Relaxed point defects in Li2MgCdAs2 (P-4m2)

Each is one defect in a periodic cell, named by the atoms that it adds and removes. Nearby atoms may have rearranged, and its site needn't be the most stable one. Unless it was free, the lattice is the bulk crystal's, which may come from another functional.

One As vacancy (As15Cd8Li16Mg8, charge -3, atomic moments summing to 0.7 μB), loosely relaxed in r2SCAN:
47
Lattice="0 8.8031 -6.2088 8.8031 0 -6.2088 -8.8031 0 -6.2088" pbc="T T T"
Li -1.985 6.829 -15.53
Li 1.981 6.829 -15.53
Cd -4.392 8.745 -15.478
Cd 4.388 8.744 -15.479
As -2.166 4.356 -13.863
As 2.162 4.357 -13.864
As -2.256 8.795 -13.861
As 2.252 8.794 -13.86
Li -0.002 8.769 -12.662
Mg -2.106 2.092 -12.355
Mg 2.103 2.091 -12.358
Li -4.355 4.359 -12.367
Li 4.351 4.358 -12.367
Mg -2.213 6.62 -12.41
Mg 2.21 6.62 -12.411
Li -4.401 8.775 -12.399
Li 4.398 8.775 -12.399
Li 0 4.315 -12.28
As -4.411 6.566 -10.888
As -0.001 6.567 -10.909
As 4.408 6.565 -10.889
Cd -0.004 1.73 -10.651
Li -6.616 2.156 -9.263
Li 6.613 2.156 -9.262
Cd -0.005 4.107 -9.309
Cd -4.47 4.41 -9.255
Cd 4.464 4.409 -9.255
Li -2.181 6.507 -9.294
Li 2.179 6.507 -9.295
Cd -0.001 8.741 -9.348
Li -2.286 2.191 -9.185
Li 2.283 2.189 -9.188
As -2.204 8.732 -7.725
As 2.202 8.73 -7.726
As -2.272 4.384 -7.64
As 2.268 4.382 -7.642
Li 0 8.626 -6.254
Mg -2.231 2.15 -6.178
Mg 2.228 2.149 -6.18
Li -0.001 4.365 -6.228
Mg -2.202 6.535 -6.171
Mg 2.2 6.534 -6.172
As -4.398 2.18 -4.659
As -0.001 2.15 -4.709
As 4.397 2.18 -4.66
As -0.002 6.494 -4.749
Cd -0.002 4.389 -3.121

One As vacancy (As15Cd8Li16Mg8, charge -1), relaxed in r2SCAN:
47
Lattice="0 8.8031 -6.2088 8.8031 0 -6.2088 -8.8031 0 -6.2088" pbc="T T T"
As -0.001 6.773 -17.097
Li -2.158 6.695 -15.525
Li 2.156 6.694 -15.525
As -2.189 4.408 -13.953
As 2.186 4.408 -13.953
As -6.611 8.792 -13.95
As 6.609 8.793 -13.949
Li -0.002 4.469 -12.575
Li -0.002 8.765 -12.472
Mg -1.895 2.197 -12.415
Mg 1.89 2.197 -12.415
Mg -2.192 6.595 -12.419
Mg 2.189 6.594 -12.419
As -4.402 6.601 -10.95
As -4.279 2.197 -10.937
As 4.279 2.197 -10.934
As -0.001 6.423 -10.888
As 4.399 6.6 -10.95
Cd -0.002 8.72 -9.372
Cd -0.003 0.743 -9.267
Li -6.593 2.197 -9.268
Li 6.589 2.198 -9.269
Cd -0.003 3.673 -9.265
Cd -4.426 4.433 -9.33
Cd 4.422 4.432 -9.329
Li -2.167 6.507 -9.314
Li 2.164 6.507 -9.315
Cd -4.385 8.765 -9.327
Cd 4.382 8.765 -9.328
Li -2.45 2.205 -9.112
Li 2.444 2.205 -9.115
As -2.219 0.006 -7.682
As 2.215 0.006 -7.681
As -2.231 4.398 -7.68
As 2.227 4.397 -7.68
Li -0.001 8.731 -6.363
Li -0.002 4.429 -6.265
Li -4.449 0.015 -6.239
Li 4.445 0.015 -6.238
Mg -2.245 2.201 -6.163
Mg 2.243 2.201 -6.164
Li -4.453 4.381 -6.239
Li 4.449 4.381 -6.238
Mg -2.194 6.605 -6.209
Mg 2.191 6.606 -6.21
As -0.001 2.196 -4.704
Cd -0.001 4.479 -3.17

One As vacancy (As15Cd8Li16Mg8, charge -2, atomic moments summing to 0.4 μB), relaxed in r2SCAN:
47
Lattice="0 8.8031 -6.2088 8.8031 0 -6.2088 -8.8031 0 -6.2088" pbc="T T T"
Li -2.129 6.694 -15.533
Li 2.127 6.693 -15.533
As -2.175 4.402 -13.916
As 2.173 4.404 -13.918
As -6.628 8.799 -13.914
As 6.624 8.799 -13.913
Li 0 4.554 -12.486
Li -0.002 8.793 -12.51
Li 4.335 4.367 -12.438
Mg -2.206 6.638 -12.431
Mg 2.203 6.639 -12.432
Mg -1.732 2.194 -12.311
Mg 1.729 2.197 -12.315
As -4.267 2.198 -10.924
As 4.268 2.198 -10.92
As -4.402 6.601 -10.938
As -0.001 6.583 -10.933
As 4.4 6.6 -10.938
Cd -0.006 0.687 -9.522
Cd -0.002 3.711 -9.505
Cd -4.438 4.431 -9.304
Cd 4.435 4.431 -9.303
Li -2.135 6.508 -9.324
Li 2.132 6.508 -9.324
Cd -4.371 8.767 -9.301
Cd -0.002 8.768 -9.346
Cd 4.367 8.767 -9.302
Li -6.59 2.198 -9.226
Li 6.586 2.198 -9.224
Li -2.398 2.203 -9.119
Li 2.391 2.204 -9.125
As -2.223 0.02 -7.701
As 2.217 0.022 -7.703
As -2.229 4.383 -7.702
As 2.225 4.383 -7.701
Li -0.002 4.403 -6.3
Li -0.001 8.647 -6.276
Li -4.466 0.031 -6.229
Li 4.462 0.031 -6.229
Mg -2.257 2.201 -6.167
Mg 2.255 2.201 -6.168
Li 4.465 4.367 -6.228
Mg -2.208 6.564 -6.222
Mg 2.206 6.564 -6.222
As -0.001 2.198 -4.714
As -0.001 6.614 -4.724
Cd -0.002 4.43 -3.141

One As vacancy (As15Cd8Li16Mg8, charge -4, atomic moments summing to 0.3 μB), relaxed in r2SCAN:
47
Lattice="0 8.8031 -6.2088 8.8031 0 -6.2088 -8.8031 0 -6.2088" pbc="T T T"
Li -2.082 6.727 -15.54
Li 2.081 6.724 -15.539
As -2.164 4.402 -13.88
As 2.161 4.403 -13.881
Li -0.001 4.613 -12.455
Li -4.332 4.339 -12.409
Li 4.329 4.338 -12.409
Mg -2.226 6.677 -12.437
Mg 2.223 6.676 -12.437
Mg -1.651 2.194 -12.107
Mg 1.645 2.199 -12.109
As -0.001 6.717 -10.993
As -4.374 2.199 -10.872
As 4.374 2.199 -10.871
As -4.403 6.6 -10.925
As 4.4 6.6 -10.924
Cd -0.01 0.76 -9.869
Cd 0.002 3.63 -9.863
Cd -4.466 4.442 -9.27
Cd 4.462 4.44 -9.269
Li -2.085 6.479 -9.332
Li 2.082 6.481 -9.331
Cd -4.338 8.758 -9.268
Cd -0.002 8.802 -9.334
Cd 4.334 8.758 -9.269
Li -6.599 2.2 -9.184
Li -2.369 2.2 -9.158
Li 2.364 2.198 -9.162
Li 6.595 2.199 -9.183
As -6.644 0.002 -7.666
As -2.263 0.025 -7.694
As 2.257 0.025 -7.695
As 6.64 0 -7.668
As -2.255 4.376 -7.7
As 2.253 4.378 -7.699
Li -0.002 0.02 -6.38
Li -0.001 4.374 -6.376
Li -4.477 0.062 -6.198
Li 4.473 0.06 -6.199
Mg -2.248 2.201 -6.169
Mg 2.247 2.201 -6.17
Mg -2.226 6.526 -6.229
Mg 2.224 6.527 -6.229
Li -0.002 8.585 -6.244
As -0.001 6.479 -4.788
As 0 2.199 -4.725
Cd -0.002 4.397 -3.127

One interstitial As atom (As17Cd8Li16Mg8, charge +1), loosely relaxed in r2SCAN:
49
Lattice="0 8.8031 -6.2088 8.8031 0 -6.2088 -8.8031 0 -6.2088" pbc="T T T"
Li -2.155 6.645 -15.565
Cd 0.127 8.619 -15.411
As -2.211 4.515 -13.968
As -6.526 8.757 -13.933
As 2.201 4.391 -13.827
Li -0.019 4.415 -12.457
Li 4.412 4.41 -12.393
Li -4.49 4.497 -12.411
Mg -6.529 6.538 -12.406
Mg -2.184 6.647 -12.415
Mg 2.228 6.598 -12.383
Li -4.368 8.799 -12.415
Li 0.002 8.8 -12.388
As -1.785 0.372 -11.391
As 0.007 2.132 -10.988
As -4.348 6.646 -10.872
As 0.009 6.575 -10.905
As 4.45 6.637 -10.94
Cd -4.395 0.057 -9.356
Cd 4.345 0.039 -9.309
Li -2.313 2.229 -9.334
Li 2.238 2.159 -9.279
Li 6.601 2.276 -9.322
Cd -8.731 4.309 -9.283
Cd -0.064 4.404 -9.3
Cd 4.391 4.437 -9.336
Li -6.538 6.539 -9.277
Li -2.173 6.55 -9.299
Li 2.219 6.585 -9.314
Cd 0.081 8.776 -9.31
Cd -4.447 4.464 -9.248
As 2.177 4.381 -7.773
As -2.171 0.031 -7.734
As 6.652 0.069 -7.708
As -2.206 4.399 -7.692
As 2.244 0.009 -7.638
Mg -6.541 2.15 -6.252
Li 0.289 8.558 -6.255
Mg -2.204 2.197 -6.205
Mg 2.119 2.246 -6.191
Mg 6.308 2.526 -6.232
Li 0.01 4.353 -6.196
Mg -2.089 6.554 -6.163
Li 4.391 0.096 -6.146
As -0.048 2.15 -4.682
As -4.401 2.214 -4.696
As 4.187 2.37 -4.661
As 0.161 6.421 -4.654
Li 2.152 2.227 -3.089

One interstitial As atom (As17Cd8Li16Mg8, charge -1), loosely relaxed in r2SCAN:
49
Lattice="0 8.8031 -6.2088 8.8031 0 -6.2088 -8.8031 0 -6.2088" pbc="T T T"
Cd -0.002 8.377 -15.117
As -2.271 8.781 -13.813
As 2.266 8.78 -13.81
Li -0.003 4.851 -12.889
Mg -1.996 2.202 -12.385
Mg 1.997 2.204 -12.385
Li -4.349 4.391 -12.381
Li 4.347 4.39 -12.384
Mg -6.559 6.617 -12.368
Mg -2.245 6.593 -12.372
Mg 2.243 6.591 -12.371
Mg 6.556 6.615 -12.369
As 0.007 0.975 -11.02
As -0.002 3.418 -11.031
As -4.4 6.6 -10.89
As 4.398 6.599 -10.891
As -0.001 6.705 -10.912
Li -1.874 2.188 -9.439
Li 1.875 2.181 -9.439
Cd -4.356 0.03 -9.331
Cd 4.349 0.031 -9.331
Li -6.533 2.201 -9.305
Li 6.529 2.202 -9.306
Cd -4.351 4.364 -9.328
Cd 4.346 4.364 -9.329
Li -6.535 6.534 -9.312
Li 6.531 6.533 -9.312
Li -2.268 6.668 -9.311
Li 2.265 6.668 -9.311
Cd 0 4.816 -8.913
As -6.556 0.004 -7.771
As 6.55 0.004 -7.771
As -6.556 4.402 -7.772
As 6.551 4.402 -7.772
As -2.269 4.428 -7.601
As 2.267 4.428 -7.598
Li -0.005 8.355 -6.677
Li -4.454 0.009 -6.176
Li 4.45 0.008 -6.174
Mg -2.259 2.203 -6.189
Mg 2.259 2.203 -6.188
Li -0.001 0.038 -6.131
Li 0 4.361 -6.132
As -4.499 2.199 -4.734
As 0 2.199 -4.743
As 4.499 2.198 -4.733
As -0.002 6.498 -4.7
Cd -0.003 0.07 -3.171
Cd -0.003 4.328 -3.172

One interstitial As atom (As17Cd8Li16Mg8, charge -3), loosely relaxed in r2SCAN:
49
Lattice="0 8.8031 -6.2088 8.8031 0 -6.2088 -8.8031 0 -6.2088" pbc="T T T"
Li 2.212 6.746 -15.564
Cd 0.04 8.801 -15.503
As -2.198 4.404 -13.937
As 2.201 4.369 -13.902
Li -0.032 4.406 -12.439
Mg -2.164 6.567 -12.449
Mg 2.201 6.576 -12.363
Li 0.014 8.799 -12.358
Li 4.388 8.798 -12.362
Li 0.066 -0.001 -12.299
Mg 2.203 2.108 -12.317
Mg -6.601 6.695 -12.319
As -0.195 2.381 -10.929
As -4.207 6.42 -10.939
As -0.013 6.573 -10.939
As 4.416 6.572 -10.939
As 2.204 0.001 -10.842
Li 2.196 2.066 -9.359
Li -2.228 2.232 -9.355
Li -2.177 6.57 -9.359
Li 6.579 6.569 -9.36
Cd 0.012 8.799 -9.409
Cd 4.393 8.798 -9.412
Cd 4.37 0.007 -9.301
Cd -4.384 4.37 -9.315
Cd -0.019 4.431 -9.308
Cd 4.418 4.43 -9.308
Li 2.201 6.624 -9.339
As 2.204 8.8 -7.953
As -2.217 0.002 -7.724
As 6.621 0.002 -7.722
As -2.203 4.402 -7.727
As 2.201 4.433 -7.69
As 2.199 0.002 -7.364
Mg -2.163 2.237 -6.238
Mg 2.201 2.228 -6.154
Mg 6.569 2.238 -6.237
Li -4.369 4.407 -6.233
Li -0.035 4.392 -6.226
Li 4.438 4.389 -6.227
Mg -2.236 6.567 -6.24
Li -4.466 0 -6.096
As -0.013 2.228 -4.73
As 4.417 2.226 -4.731
As -4.2 2.385 -4.724
As -0.193 6.423 -4.729
Li -2.17 2.235 -3.146
Li 2.201 2.174 -3.13
Cd -0.014 4.374 -3.104

One interstitial As atom (As17Cd8Li16Mg8, charge +2, atomic moments summing to 0.5 μB), loosely relaxed in r2SCAN:
49
Lattice="0 8.8031 -6.2088 8.8031 0 -6.2088 -8.8031 0 -6.2088" pbc="T T T"
Cd 0.022 4.412 -15.511
Li -2.217 6.612 -15.493
Cd -4.329 8.783 -15.531
As -2.192 4.408 -13.963
As 2.205 4.47 -13.937
As -6.607 8.796 -13.85
As -2.199 8.793 -13.886
Li -4.273 8.724 -12.455
Mg 2.109 2.394 -12.434
Li 4.399 4.425 -12.434
Li -0.021 4.461 -12.423
Mg -2.148 6.571 -12.413
Mg 2.212 6.629 -12.404
Mg 6.602 6.625 -12.424
As -6.65 8.754 -11.25
As -8.726 6.68 -10.953
As -0.104 2.303 -10.9
As -4.292 6.497 -10.9
As 0.031 6.626 -10.886
As 4.42 6.583 -10.896
Li -2.239 2.228 -9.287
Li 2.148 2.213 -9.313
Li 6.62 2.203 -9.29
Li -6.604 2.272 -9.312
Cd -4.361 4.352 -9.277
Cd -0.037 4.449 -9.28
Cd 4.397 4.38 -9.315
Li 2.208 6.526 -9.316
Li -6.535 6.567 -9.296
Li -2.162 6.58 -9.291
Cd -4.33 8.74 -9.261
Cd -0.087 0.083 -9.235
As 2.199 -0.001 -7.729
As 6.588 0.022 -7.691
As 2.207 4.321 -7.743
As -2.197 4.407 -7.647
Li 8.647 0.097 -6.265
Li 0.005 0.002 -6.19
Li 4.398 0 -6.195
Mg -2.2 2.194 -6.203
Mg 2.194 2.175 -6.197
Mg 6.554 2.239 -6.206
Li 4.432 4.341 -6.22
Li 0.016 4.38 -6.233
Mg 2.32 6.382 -6.245
As -4.462 2.139 -4.74
As -0.007 2.227 -4.684
As 4.374 2.177 -4.676
Cd -0.069 0.014 -3.112

One interstitial As atom (As17Cd8Li16Mg8, charge -2, atomic moments summing to 0.6 μB), loosely relaxed in r2SCAN:
49
Lattice="0 8.8031 -6.2088 8.8031 0 -6.2088 -8.8031 0 -6.2088" pbc="T T T"
Cd -0.005 4.407 -15.516
Li 2.204 6.742 -15.542
Cd -0.001 8.802 -15.457
As -2.201 4.404 -13.93
As 2.202 4.377 -13.902
Li -4.379 4.42 -12.423
Li -0.019 4.379 -12.425
Mg -2.151 6.577 -12.447
Mg 2.203 6.572 -12.362
Mg -6.6 6.698 -12.363
Li 0.016 8.802 -12.348
Li 4.389 8.802 -12.348
As 2.202 -0.001 -10.858
As -0.171 2.296 -10.924
As -4.229 6.508 -10.931
As -0.009 6.553 -10.935
As 4.413 6.552 -10.934
Li 6.561 6.569 -9.351
Cd 0.01 8.799 -9.423
Cd 4.394 8.799 -9.423
Li 2.199 2.065 -9.335
Li -2.245 2.233 -9.346
Cd -4.393 4.406 -9.308
Cd -0.007 4.395 -9.305
Cd 4.409 4.394 -9.306
Li -2.157 6.569 -9.349
Li 2.201 6.61 -9.342
Cd 4.407 0 -9.248
As 2.202 8.802 -7.971
As -2.228 0.002 -7.716
As 6.632 0.003 -7.715
As -2.2 4.403 -7.72
As 2.201 4.426 -7.692
As 2.202 0.001 -7.398
Li -8.765 0 -6.187
Li -4.439 -0.001 -6.189
Mg -6.601 2.104 -6.152
Mg -2.151 2.23 -6.235
Mg 2.203 2.233 -6.152
Mg 6.556 2.231 -6.235
Li -4.381 4.379 -6.216
Li -0.021 4.421 -6.215
Mg -2.248 6.576 -6.238
As -0.01 2.247 -4.723
As 4.415 2.247 -4.722
As -4.227 2.295 -4.715
As -0.169 6.508 -4.724
Li -2.154 2.233 -3.136
Li 2.201 2.189 -3.132

As in place of one Li atom (As17Cd8Li15Mg8, charge +4), relaxed in r2SCAN:
48
Lattice="0 8.8031 -6.2088 8.8031 0 -6.2088 -8.8031 0 -6.2088" pbc="T T T"
Cd 4.091 8.802 -15.718
Li -2.23 6.587 -15.487
Li 2.191 6.578 -15.488
As -2.231 4.426 -13.916
As 2.197 4.426 -13.918
Mg -2.301 2.289 -12.404
Mg 2.274 2.29 -12.407
Li -0.014 4.398 -12.398
Li 4.385 4.405 -12.404
Mg -6.529 6.519 -12.408
Mg 6.502 6.52 -12.404
Mg -2.223 6.599 -12.405
Mg 2.192 6.598 -12.405
As -0.014 2.035 -10.992
As 8.79 6.776 -10.993
As -4.396 6.588 -10.894
As -0.017 6.566 -10.941
As 4.367 6.593 -10.893
Cd -0.011 8.797 -9.52
Cd 4.648 8.801 -9.491
Li -2.231 2.219 -9.276
Li 2.193 2.227 -9.277
Li 6.562 2.206 -9.324
Cd -4.418 4.399 -9.301
Cd 4.384 4.401 -9.301
Li -2.24 6.593 -9.325
Li 2.208 6.59 -9.325
Cd -0.019 0.003 -9.083
Cd 8.786 4.107 -9.093
Cd -0.017 4.68 -9.099
As -2.254 0.002 -7.665
As 2.217 0.002 -7.662
As -2.23 4.383 -7.705
As 2.196 4.382 -7.707
As -6.779 0.002 -7.611
As 6.76 0.002 -7.609
Li -4.418 0.002 -6.204
Li -0.019 -0.001 -6.195
Li 4.392 0.002 -6.2
As 8.79 0 -6.199
Mg -2.223 2.209 -6.197
Mg 2.191 2.21 -6.196
Li -0.015 4.408 -6.187
Li 4.382 4.401 -6.195
As -4.394 2.215 -4.684
As -0.017 2.231 -4.729
As 4.364 2.211 -4.683
Li 2.209 2.209 -3.115

As in place of one Li atom (As17Cd8Li15Mg8, charge -2), loosely relaxed in r2SCAN:
48
Lattice="0 8.8031 -6.2088 8.8031 0 -6.2088 -8.8031 0 -6.2088" pbc="T T T"
Cd -0.022 8.427 -15.219
As -2.262 8.746 -13.846
As 2.225 8.745 -13.844
Li -0.018 4.753 -12.827
Mg -2.029 2.12 -12.436
Mg 2.005 2.129 -12.44
Li 4.37 4.372 -12.408
Mg -2.264 6.554 -12.391
Mg 2.231 6.553 -12.389
Mg -6.732 6.71 -12.395
Mg 6.699 6.704 -12.398
Li -4.464 8.769 -12.444
Li -0.018 8.769 -12.352
Li 4.427 8.767 -12.44
As 0.001 0.748 -11.282
As -0.017 3.184 -11.047
As -4.463 6.565 -10.948
As -0.016 6.644 -10.913
As 4.432 6.562 -10.95
Li -1.899 2.134 -9.481
Li 1.851 2.071 -9.502
Cd -4.359 4.338 -9.353
Cd 4.321 4.335 -9.351
Cd -4.47 8.784 -9.369
Cd 4.435 8.784 -9.371
Li 6.494 2.136 -9.338
Li -6.587 6.469 -9.339
Li 6.551 6.463 -9.339
Li -2.311 6.631 -9.327
Li 2.281 6.633 -9.324
Cd -0.016 8.772 -9.224
Cd -0.01 4.687 -8.995
As -6.556 4.356 -7.772
As 6.522 4.353 -7.772
As -2.317 8.782 -7.833
As 2.277 8.785 -7.831
As -2.261 4.423 -7.619
As 2.231 4.43 -7.611
Mg -2.259 2.169 -6.216
Mg 2.229 2.171 -6.22
Li 4.403 4.374 -6.198
Li -0.014 4.295 -6.125
As -4.508 2.169 -4.769
As 4.478 2.17 -4.77
As -0.014 2.09 -4.73
As -0.017 6.354 -4.619
Li 2.276 2.134 -3.132
Cd -0.018 4.198 -3.134

As in place of one Li atom (As17Cd8Li15Mg8, charge -4), relaxed in r2SCAN:
48
Lattice="0 8.8031 -6.2088 8.8031 0 -6.2088 -8.8031 0 -6.2088" pbc="T T T"
Cd 0.004 8.796 -15.851
As -2.235 4.297 -13.806
As 2.233 4.295 -13.804
Li -4.33 8.801 -12.574
Li 4.327 8.802 -12.572
Mg -2.2 6.604 -12.422
Mg 2.199 6.603 -12.42
Mg -6.917 6.915 -12.415
Li -0.001 8.801 -12.432
Li -0.001 4.478 -12.267
As -4.505 6.567 -11.035
As 4.505 6.567 -11.033
As -0.001 6.749 -10.885
As 0.001 2.622 -10.609
Cd -4.092 0 -9.527
Cd 4.086 0 -9.53
Li -6.422 2.124 -9.353
Li 6.418 2.125 -9.354
Li -2.125 2.382 -9.291
Li 2.125 2.383 -9.29
Cd -4.404 4.398 -9.317
Cd 4.401 4.398 -9.317
Li -6.68 6.416 -9.281
Li 6.679 6.418 -9.284
Li -2.383 6.68 -9.349
Li 2.378 6.679 -9.347
Cd 0 4.718 -9.114
As -6.186 0.005 -8.026
As 6.181 0.005 -8.028
As -2.063 -0.001 -7.752
As 2.063 -0.001 -7.748
As -2.236 4.508 -7.602
As 2.234 4.509 -7.6
Mg -6.925 1.885 -6.214
Mg 6.923 1.888 -6.216
Mg -2.204 2.201 -6.218
Mg 2.203 2.202 -6.216
Li -4.406 4.398 -6.215
Li 4.403 4.4 -6.215
Mg -1.889 6.911 -6.208
As -0.005 8.788 -6.204
Li -0.001 4.319 -6.063
As -4.51 2.234 -4.832
As 4.509 2.234 -4.831
As -0.001 2.057 -4.688
As 0.001 6.166 -4.392
Cd 0 4.069 -2.894
Cd -0.002 0.012 -2.782

As in place of one Li atom (As17Cd8Li15Mg8, charge +1, atomic moments summing to 0.5 μB), relaxed in r2SCAN:
48
Lattice="0 8.8031 -6.2088 8.8031 0 -6.2088 -8.8031 0 -6.2088" pbc="T T T"
Cd -4.288 8.788 -15.586
Cd 4.251 8.789 -15.59
Li 2.167 6.544 -15.491
Cd -0.016 8.748 -15.5
As -2.232 4.392 -13.889
As 2.199 4.391 -13.888
As -6.53 8.798 -13.943
As -2.211 8.795 -13.899
As 2.177 8.794 -13.897
As 6.494 8.801 -13.946
As -0.023 0.365 -12.644
Mg 2.243 2.247 -12.406
Li -0.016 4.391 -12.428
Li 4.405 4.408 -12.401
Mg -6.662 6.618 -12.374
Mg -2.228 6.587 -12.405
Mg 2.198 6.585 -12.405
Mg 6.632 6.619 -12.375
Li -4.391 8.788 -12.395
Li -0.017 8.799 -12.418
Li 4.357 8.788 -12.394
As -0.016 2.249 -10.855
As -4.428 6.585 -10.91
As -0.015 6.566 -10.916
As 4.397 6.587 -10.909
Cd -0.016 8.774 -9.406
Li -6.606 2.209 -9.308
Li -2.234 2.211 -9.265
Li 2.201 2.212 -9.263
Li 6.572 2.211 -9.311
Cd 8.787 4.341 -9.262
Cd -4.417 4.398 -9.288
Cd 4.384 4.399 -9.289
Li 6.604 6.546 -9.284
Li -2.26 6.573 -9.315
Li 2.227 6.575 -9.314
Cd -0.017 4.525 -9.184
As -2.22 4.403 -7.675
As 2.187 4.403 -7.675
Mg -2.213 2.193 -6.188
Mg 2.181 2.193 -6.188
Mg 6.527 2.249 -6.198
Li 4.365 4.408 -6.193
Li -0.016 4.379 -6.141
As -4.411 2.203 -4.691
As -0.016 2.174 -4.69
As 4.379 2.202 -4.689
As -0.015 6.511 -4.623

As in place of one Li atom (As17Cd8Li15Mg8, charge -1, atomic moments summing to 0.5 μB), loosely relaxed in r2SCAN:
48
Lattice="0 8.8031 -6.2088 8.8031 0 -6.2088 -8.8031 0 -6.2088" pbc="T T T"
Cd -0.009 8.437 -15.253
As -6.537 8.785 -13.992
As 6.498 8.784 -13.997
As -2.244 8.763 -13.873
As 2.217 8.759 -13.863
Li -0.022 4.732 -12.806
Li 4.383 4.386 -12.409
Mg -2.26 6.571 -12.396
Mg 2.227 6.569 -12.39
Li -4.449 8.769 -12.432
Li -0.015 8.765 -12.353
Li 4.417 8.766 -12.43
As 0 0.71 -11.363
As -0.02 3.064 -11.066
As -4.453 6.574 -10.942
As -0.017 6.622 -10.91
As 4.422 6.575 -10.941
Li -1.995 2.142 -9.395
Li 1.942 2.111 -9.411
Cd -4.365 4.352 -9.355
Cd 4.327 4.351 -9.355
Cd -4.458 8.783 -9.35
Cd 4.423 8.783 -9.351
Li -6.588 6.486 -9.34
Li 6.555 6.484 -9.343
Li -2.294 6.626 -9.323
Li 2.26 6.625 -9.319
Cd -0.019 8.763 -9.213
Cd -0.012 4.659 -9.024
As -6.56 4.385 -7.771
As 6.523 4.383 -7.773
As -2.256 4.406 -7.641
As 2.225 4.407 -7.635
Mg -6.695 2.19 -6.294
Mg 6.673 2.182 -6.295
Mg -2.249 2.168 -6.205
Mg 2.219 2.168 -6.206
Li 4.389 4.384 -6.2
Mg -2.122 6.659 -6.195
Mg 2.091 6.657 -6.192
Li -0.015 4.281 -6.132
As -4.497 2.171 -4.754
As 4.467 2.17 -4.753
As -0.015 2.081 -4.717
As -0.018 6.345 -4.631
Li -2.288 2.138 -3.141
Li 2.251 2.138 -3.141
Cd -0.02 4.203 -3.134

As in place of one Li atom (As17Cd8Li15Mg8, charge -3, atomic moments summing to 0.5 μB), loosely relaxed in r2SCAN:
48
Lattice="0 8.8031 -6.2088 8.8031 0 -6.2088 -8.8031 0 -6.2088" pbc="T T T"
Cd 0.004 8.731 -15.547
As -2.182 8.801 -13.956
As -2.24 4.308 -13.865
As 2.238 4.306 -13.863
As 2.181 8.8 -13.95
Li -4.421 8.799 -12.546
Li -0.002 8.797 -12.496
Li 4.418 8.799 -12.544
Mg -1.921 1.982 -12.39
Mg 1.918 1.98 -12.389
Li -0.002 4.542 -12.396
Mg -2.229 6.6 -12.443
Mg 2.228 6.598 -12.441
Mg -6.9 6.862 -12.365
Mg 6.899 6.863 -12.366
As -0.004 0.076 -11.879
As -4.493 6.579 -11.022
As 4.493 6.579 -11.02
As -0.001 6.734 -10.966
As 0.001 2.75 -10.698
Cd -4.532 8.797 -9.485
Cd 4.526 8.796 -9.482
Li -6.464 2.141 -9.361
Li 6.46 2.141 -9.363
Li -2.357 6.655 -9.354
Li 2.353 6.653 -9.353
Li -2.104 2.349 -9.325
Li 2.103 2.349 -9.324
Cd -4.395 4.392 -9.338
Cd 4.393 4.391 -9.339
Li -6.663 6.432 -9.32
Li 6.664 6.432 -9.322
Cd -0.003 8.796 -9.184
Cd -0.001 4.772 -9.131
As -2.236 4.501 -7.64
As 2.235 4.501 -7.639
Mg -2.229 2.201 -6.239
Mg 2.228 2.203 -6.236
Li -4.405 4.396 -6.223
Li 4.404 4.397 -6.223
Li -0.001 4.264 -6.137
As -0.001 2.051 -4.759
As -4.495 2.215 -4.816
As 4.493 2.214 -4.813
As 0.001 6.077 -4.451
Cd 0 4.016 -2.95
As -2.418 0.002 -1.761
As 2.414 0.001 -1.76

As in place of one Cd atom (As17Cd7Li16Mg8, charge +3), relaxed in r2SCAN:
48
Lattice="0 8.8031 -6.2088 8.8031 0 -6.2088 -8.8031 0 -6.2088" pbc="T T T"
As 0.002 6.774 -16.996
Cd -0.001 4.393 -15.48
As -0.004 8.797 -15.527
As -2.193 4.374 -13.907
As 2.193 4.376 -13.908
As -6.567 8.802 -13.939
Li 0.001 4.493 -12.507
Mg 2.163 6.549 -12.412
Mg -6.551 6.64 -12.435
Mg -2.162 6.551 -12.413
Mg 6.552 6.639 -12.434
Li 0.002 8.801 -12.278
As -4.376 6.607 -10.939
As 0.001 6.563 -10.907
As 4.376 6.606 -10.939
As 0.002 2.02 -10.779
Cd -4.395 8.799 -9.368
Cd 4.396 8.799 -9.366
Li -2.287 2.286 -9.317
Li 2.29 2.287 -9.318
Cd -4.402 4.396 -9.319
Cd 0 4.405 -9.268
Cd 4.402 4.397 -9.319
Li -6.52 6.514 -9.32
Li 6.519 6.517 -9.319
Li -2.201 6.601 -9.319
Li 2.201 6.601 -9.319
Cd -0.001 8.796 -9.319
As -2.026 0.002 -7.851
As 2.024 0.002 -7.855
As 6.566 -0.001 -7.731
As -2.193 4.426 -7.699
As 2.195 4.425 -7.699
Li 0 8.8 -6.363
Li 0.001 4.312 -6.293
Mg -6.549 2.162 -6.226
Mg 6.55 2.162 -6.225
Mg -2.162 2.251 -6.202
Mg 2.163 2.253 -6.202
Li -4.402 4.4 -6.216
Li 4.403 4.4 -6.216
Li -4.491 -0.001 -6.135
Li 4.494 -0.001 -6.133
As -4.378 2.191 -4.727
As 0.001 2.234 -4.696
As 4.378 2.192 -4.728
Li -2.198 2.196 -3.109
Li 2.198 2.196 -3.109
